Relaxed structures from a DFT study of these cases:
- In on Ru's site in RuAl (Pm-3m)
- In on Al's site in RuAl (Pm-3m)

They can include metastable forms and reference structures, such as a clean host or a free molecule. Learned potentials proposed many of the starting structures, and made any amorphous part.

A periodic cell (Al108InRu107), relaxed in r2SCAN:
216
Lattice="8.9509 8.9509 8.9509 -8.9509 8.9509 -8.9509 -8.9509 -8.9509 8.9509" pbc="T T T"
Al -7.351 7.351 -7.351
Ru -8.951 5.955 -5.955
Ru -5.955 8.951 -5.955
Ru -5.933 5.933 -5.933
Al -10.439 4.466 -4.466
Al -7.463 4.466 -4.466
Al -4.475 4.475 -4.475
Al -7.463 7.463 -4.482
Al -4.466 7.463 -4.466
Al -4.466 10.439 -4.466
Ru -11.933 2.98 -2.98
Ru -8.951 2.977 -2.977
Ru -5.969 2.98 -2.98
Ru -3.018 3.018 -3.018
Ru -8.951 5.968 -2.981
Ru -5.971 5.971 -2.982
Ru -2.98 5.969 -2.98
Ru -5.968 8.951 -2.981
Ru -2.977 8.951 -2.977
Ru -2.98 11.933 -2.98
Al -1.6 1.6 -1.6
Al -13.433 1.488 -1.488
Al -10.445 1.487 -1.487
Al -7.457 1.487 -1.487
Al -4.469 1.488 -1.488
Al -10.443 4.475 -1.492
Al -7.459 4.475 -1.492
Al -4.485 4.485 -1.488
Al -1.488 4.469 -1.488
Al -7.464 7.464 -1.494
Al -4.475 7.459 -1.492
Al -1.487 7.457 -1.487
Al -4.475 10.443 -1.492
Al -1.487 10.445 -1.487
Al -1.488 13.433 -1.488
Ru -15 0 0
Ru -11.944 0 0
Ru -8.951 0 0
Ru -5.958 0 0
Ru -2.902 0 0
In 0 0 0
Ru 0 2.902 0
Ru -11.932 2.983 0
Ru -8.951 2.986 0
Ru -5.97 2.983 0
Ru -2.996 2.996 0
Ru -8.951 5.965 0
Ru -5.973 5.973 0
Ru -2.983 5.97 0
Ru 0 5.958 0
Ru -5.965 8.951 0
Ru -2.986 8.951 0
Ru 0 8.951 0
Ru -2.983 11.932 0
Ru 0 11.944 0
Ru 0 15 0
Al -13.433 -1.488 1.488
Al -10.445 -1.487 1.487
Al -7.457 -1.487 1.487
Al -4.469 -1.488 1.488
Al -13.433 1.488 1.488
Al -10.445 1.487 1.487
Al -7.457 1.487 1.487
Al -4.469 1.488 1.488
Al -10.443 4.475 1.492
Al -7.459 4.475 1.492
Al -4.485 4.485 1.488
Al -1.488 4.469 1.488
Al 1.488 4.469 1.488
Al -7.464 7.464 1.494
Al -4.475 7.459 1.492
Al -1.487 7.457 1.487
Al 1.487 7.457 1.487
Al -4.475 10.443 1.492
Al -1.487 10.445 1.487
Al 1.487 10.445 1.487
Al -1.488 13.433 1.488
Al 1.488 13.433 1.488
Al -1.6 -1.6 1.6
Al -1.6 1.6 1.6
Al 1.6 1.6 1.6
Ru 0 0 2.902
Ru -11.933 -2.98 2.98
Ru -8.951 -2.977 2.977
Ru -5.969 -2.98 2.98
Ru -3.018 -3.018 3.018
Ru -11.932 0 2.983
Ru -8.951 0 2.986
Ru -5.97 0 2.983
Ru -2.996 0 2.996
Ru -11.933 2.98 2.98
Ru -8.951 2.977 2.977
Ru -5.969 2.98 2.98
Ru -3.018 3.018 3.018
Ru 0 2.996 2.996
Ru 3.018 3.018 3.018
Ru -8.951 5.968 2.981
Ru -5.971 5.971 2.982
Ru -2.98 5.969 2.98
Ru 0 5.97 2.983
Ru 2.98 5.969 2.98
Ru -5.968 8.951 2.981
Ru -2.977 8.951 2.977
Ru 0 8.951 2.986
Ru 2.977 8.951 2.977
Ru -2.98 11.933 2.98
Ru 0 11.932 2.983
Ru 2.98 11.933 2.98
Al -10.439 -4.466 4.466
Al -7.463 -4.466 4.466
Al -4.475 -4.475 4.475
Al -10.443 -1.492 4.475
Al -7.459 -1.492 4.475
Al -4.485 -1.488 4.485
Al -1.488 -1.488 4.469
Al -10.443 1.492 4.475
Al -7.459 1.492 4.475
Al -4.485 1.488 4.485
Al -1.488 1.488 4.469
Al 1.488 1.488 4.469
Al -10.439 4.466 4.466
Al -7.463 4.466 4.466
Al -4.475 4.475 4.475
Al -1.488 4.485 4.485
Al 1.488 4.485 4.485
Al 4.475 4.475 4.475
Al -7.463 7.463 4.482
Al -4.466 7.463 4.466
Al -1.492 7.459 4.475
Al 1.492 7.459 4.475
Al 4.466 7.463 4.466
Al -4.466 10.439 4.466
Al -1.492 10.443 4.475
Al 1.492 10.443 4.475
Al 4.466 10.439 4.466
Ru -5.933 -5.933 5.933
Ru -5.933 5.933 5.933
Ru 5.933 5.933 5.933
Ru -8.951 -5.955 5.955
Ru -8.951 -2.981 5.968
Ru -5.971 -2.982 5.971
Ru -2.98 -2.98 5.969
Ru -8.951 0 5.965
Ru -5.973 0 5.973
Ru -2.983 0 5.97
Ru 0 0 5.958
Ru -8.951 2.981 5.968
Ru -5.971 2.982 5.971
Ru -2.98 2.98 5.969
Ru 0 2.983 5.97
Ru 2.98 2.98 5.969
Ru -8.951 5.955 5.955
Ru -2.982 5.971 5.971
Ru 0 5.973 5.973
Ru 2.982 5.971 5.971
Ru -5.955 8.951 5.955
Ru -2.981 8.951 5.968
Ru 0 8.951 5.965
Ru 2.981 8.951 5.968
Ru 5.955 8.951 5.955
Al -7.351 -7.351 7.351
Al -7.351 7.351 7.351
Al 7.351 7.351 7.351
Al -7.463 -4.482 7.463
Al -4.466 -4.466 7.463
Al -7.464 -1.494 7.464
Al -4.475 -1.492 7.459
Al -1.487 -1.487 7.457
Al -7.464 1.494 7.464
Al -4.475 1.492 7.459
Al -1.487 1.487 7.457
Al 1.487 1.487 7.457
Al -7.463 4.482 7.463
Al -4.466 4.466 7.463
Al -1.492 4.475 7.459
Al 1.492 4.475 7.459
Al 4.466 4.466 7.463
Al -4.482 7.463 7.463
Al -1.494 7.464 7.464
Al 1.494 7.464 7.464
Al 4.482 7.463 7.463
Ru -5.955 -5.955 8.951
Ru -5.968 -2.981 8.951
Ru -2.977 -2.977 8.951
Ru -5.965 0 8.951
Ru -2.986 0 8.951
Ru 0 0 8.951
Ru -5.968 2.981 8.951
Ru -2.977 2.977 8.951
Ru 0 2.986 8.951
Ru 2.977 2.977 8.951
Ru -5.955 5.955 8.951
Ru -2.981 5.968 8.951
Ru 0 5.965 8.951
Ru 2.981 5.968 8.951
Ru 5.955 5.955 8.951
Al -4.466 -4.466 10.439
Al -4.475 -1.492 10.443
Al -1.487 -1.487 10.445
Al -4.475 1.492 10.443
Al -1.487 1.487 10.445
Al 1.487 1.487 10.445
Al -4.466 4.466 10.439
Al -1.492 4.475 10.443
Al 1.492 4.475 10.443
Al 4.466 4.466 10.439
Ru -2.98 -2.98 11.933
Ru -2.983 0 11.932
Ru 0 0 11.944
Ru -2.98 2.98 11.933
Ru 0 2.983 11.932
Ru 2.98 2.98 11.933
Al -1.488 -1.488 13.433
Al -1.488 1.488 13.433
Al 1.488 1.488 13.433
Ru 0 0 15

A periodic cell (Al107InRu108), relaxed in r2SCAN:
216
Lattice="8.9509 8.9509 8.9509 -8.9509 8.9509 -8.9509 -8.9509 -8.9509 8.9509" pbc="T T T"
Ru -5.93 8.913 -5.93
Al -10.443 4.474 -4.475
Al -7.459 4.473 -4.475
Al -4.475 4.474 -4.475
Al -7.459 7.448 -4.464
Al -4.462 7.445 -4.462
Al -4.464 10.443 -4.464
Ru -8.95 2.983 -2.984
Ru -5.968 2.983 -2.984
Ru -8.95 5.963 -2.979
Ru -5.968 5.963 -2.979
Ru -2.984 5.967 -2.984
Ru -5.964 8.947 -2.977
Ru -2.979 8.951 -2.979
Ru -2.979 11.934 -2.979
Al -10.441 1.492 -1.492
Al -7.459 1.492 -1.491
Al -4.477 1.492 -1.492
Al -10.441 4.476 -1.492
Al -7.459 4.473 -1.49
Al -4.477 4.476 -1.492
Al -1.506 4.489 -1.506
Al -7.459 7.458 -1.49
Al -4.475 7.459 -1.49
Al -1.492 7.46 -1.492
Al -4.475 10.443 -1.49
Al -1.49 10.443 -1.49
Al -1.492 13.425 -1.492
Ru -8.951 0 0
Ru -5.967 0 0
Ru -11.928 2.987 -0.004
Ru -8.951 2.983 0
Ru -5.967 2.983 0
Ru -2.99 2.987 -0.004
Ru -0.038 3.021 -0.038
Ru -8.95 5.967 0.001
Ru -5.968 5.967 0.001
Ru -2.988 5.972 0
Ru -0.004 5.974 -0.004
Ru -5.968 8.951 0
Ru -2.984 8.952 0.001
Ru 0 8.951 0
Ru -2.984 11.934 0.001
Ru 0 11.934 0
Ru -0.004 14.912 -0.004
Al -10.441 -1.492 1.492
Al -7.459 -1.491 1.492
Al -4.477 -1.492 1.492
Al -13.406 1.492 1.492
Al -10.443 1.492 1.492
Al -7.459 1.492 1.492
Al -4.475 1.492 1.492
Al -1.513 1.492 1.492
In 1.492 1.492 1.492
Al -10.441 4.476 1.492
Al -7.459 4.475 1.492
Al -4.477 4.476 1.492
Al -1.503 4.486 1.492
Al 1.492 4.496 1.492
Al -7.459 7.46 1.492
Al -4.478 7.461 1.492
Al -1.492 7.461 1.492
Al 1.492 7.459 1.492
Al -4.476 10.443 1.492
Al -1.491 10.443 1.492
Al 1.492 10.443 1.492
Al -1.492 13.424 1.492
Al 1.492 13.426 1.492
Al 1.492 16.389 1.492
Ru -8.95 -2.984 2.983
Ru -5.968 -2.984 2.983
Ru -11.928 -0.004 2.987
Ru -8.951 0 2.983
Ru -5.967 0 2.983
Ru -2.99 -0.004 2.987
Ru -0.038 -0.038 3.021
Ru -11.928 2.987 2.987
Ru -8.951 2.983 2.983
Ru -5.967 2.983 2.983
Ru -2.99 2.987 2.987
Ru -0.038 3.021 3.021
Ru 3.021 3.021 3.021
Ru -8.95 5.967 2.983
Ru -5.968 5.967 2.983
Ru -2.988 5.972 2.983
Ru -0.004 5.974 2.987
Ru 2.987 5.974 2.987
Ru -5.968 8.951 2.984
Ru -2.984 8.952 2.983
Ru 0 8.951 2.983
Ru 2.983 8.951 2.983
Ru -2.984 11.934 2.983
Ru 0 11.934 2.983
Ru 2.983 11.934 2.983
Ru -0.004 14.912 2.987
Ru 2.987 14.912 2.987
Al -10.443 -4.475 4.474
Al -7.459 -4.475 4.473
Al -4.475 -4.475 4.474
Al -10.441 -1.492 4.476
Al -7.459 -1.49 4.473
Al -4.477 -1.492 4.476
Al -1.506 -1.506 4.489
Al -10.441 1.492 4.476
Al -7.459 1.492 4.475
Al -4.477 1.492 4.476
Al -1.503 1.492 4.486
Al 1.492 1.492 4.496
Al -10.441 4.476 4.476
Al -7.459 4.473 4.473
Al -4.477 4.476 4.476
Al -1.506 4.489 4.489
Al 1.492 4.486 4.486
Al 4.489 4.489 4.489
Al -7.459 7.458 4.473
Al -4.475 7.459 4.474
Al -1.492 7.46 4.476
Al 1.492 7.461 4.476
Al 4.476 7.46 4.476
Al -4.475 10.443 4.473
Al -1.49 10.443 4.473
Al 1.492 10.443 4.475
Al 4.473 10.443 4.473
Ru -8.95 -2.979 5.963
Ru -5.968 -2.979 5.963
Ru -2.984 -2.984 5.967
Ru -8.95 0.001 5.967
Ru -5.968 0.001 5.967
Ru -2.988 0 5.972
Ru -0.004 -0.004 5.974
Ru -8.95 2.983 5.967
Ru -5.968 2.983 5.967
Ru -2.988 2.983 5.972
Ru -0.004 2.987 5.974
Ru 2.987 2.987 5.974
Ru -8.95 5.963 5.963
Ru -5.968 5.963 5.963
Ru -2.984 5.967 5.967
Ru 0 5.972 5.972
Ru 2.983 5.972 5.972
Ru 5.967 5.967 5.967
Ru -5.964 8.947 5.961
Ru -2.979 8.951 5.963
Ru 0.001 8.952 5.967
Ru 2.983 8.952 5.967
Ru 5.963 8.951 5.963
Ru -2.979 11.934 5.963
Ru 5.963 11.934 5.963
Al -7.459 -4.464 7.448
Al -4.462 -4.462 7.445
Al -7.459 7.448 7.448
Al -4.462 7.445 7.445
Al 7.445 7.445 7.445
Al -4.464 10.443 7.448
Al 7.448 10.443 7.448
Al -7.459 -1.49 7.458
Al -4.475 -1.49 7.459
Al -1.492 -1.492 7.46
Al -7.459 1.492 7.46
Al -4.478 1.492 7.461
Al -1.492 1.492 7.461
Al 1.492 1.492 7.459
Al -7.459 4.473 7.458
Al -4.475 4.474 7.459
Al -1.492 4.476 7.46
Al 1.492 4.476 7.461
Al 4.476 4.476 7.46
Al -1.49 7.459 7.459
Al 1.492 7.461 7.461
Al 4.474 7.459 7.459
Ru -5.93 -5.93 8.913
Ru -5.964 -2.977 8.947
Ru -5.964 5.961 8.947
Ru -5.93 8.913 8.913
Ru -2.977 8.947 8.947
Ru 5.961 8.947 8.947
Ru 8.913 8.913 8.913
Ru -2.979 -2.979 8.951
Ru -5.968 0 8.951
Ru -2.984 0.001 8.952
Ru 0 0 8.951
Ru -5.968 2.984 8.951
Ru -2.984 2.983 8.952
Ru 0 2.983 8.951
Ru 2.983 2.983 8.951
Ru -2.979 5.963 8.951
Ru 0.001 5.967 8.952
Ru 2.983 5.967 8.952
Ru 5.963 5.963 8.951
Al -4.464 -4.464 10.443
Al -4.475 -1.49 10.443
Al -1.49 -1.49 10.443
Al -4.476 1.492 10.443
Al -1.491 1.492 10.443
Al 1.492 1.492 10.443
Al -4.475 4.473 10.443
Al -1.49 4.473 10.443
Al 1.492 4.475 10.443
Al 4.473 4.473 10.443
Al -4.464 7.448 10.443
Al 7.448 7.448 10.443
Ru -2.979 -2.979 11.934
Ru -2.984 0.001 11.934
Ru 0 0 11.934
Ru -2.984 2.983 11.934
Ru 0 2.983 11.934
Ru 2.983 2.983 11.934
Ru -2.979 5.963 11.934
Ru 5.963 5.963 11.934
Al -1.492 -1.492 13.425
Al -1.492 1.492 13.424
Al 1.492 1.492 13.426
Ru -0.004 -0.004 14.912
Ru -0.004 2.987 14.912
Ru 2.987 2.987 14.912
Al 1.492 1.492 16.389
